Relaxed surfaces of TiNbN2 (R-3m)

Miller indices refer to the conventional cell with roughly a = 3.1 Å, c = 15.0 Å. A slab's termination, or an adsorbate's site, needn't be the most stable one. Unless it was free, the lattice is the bulk crystal's, which may come from another functional.

A (10-14) slab (14 N, 7 Nb and 7 Ti atoms), relaxed in r2SCAN with the first 12 atoms held:
28
Lattice="3.0387 0 0 0 6.1515 0 0 0 27.8457" pbc="T T F"
N 0 0.033 11.713
Ti 1.519 1.501 11.761
N 0 2.969 11.81
Nb 1.519 4.577 11.761
N 1.519 1.534 13.875
Ti 0 3.002 13.923
Nb 0 6.078 13.923
N 1.519 4.47 13.971
N 0 3.035 16.036
Nb 1.519 1.427 16.084
Ti 1.519 4.503 16.084
N 0 5.971 16.133
N 0 3.189 7.231
N 0 0.01 7.445
Nb 1.519 1.64 7.586
Ti 1.519 4.625 7.558
Nb 0 3.023 9.525
N 1.519 4.651 9.539
Ti 0 0 9.617
N 1.519 1.438 9.668
N 1.519 4.566 18.177
Ti 0 6.004 18.229
N 1.519 1.354 18.307
Nb 0 2.981 18.321
Ti 1.519 1.379 20.288
Nb 1.519 4.364 20.26
N 0 5.994 20.401
N 0 2.816 20.615
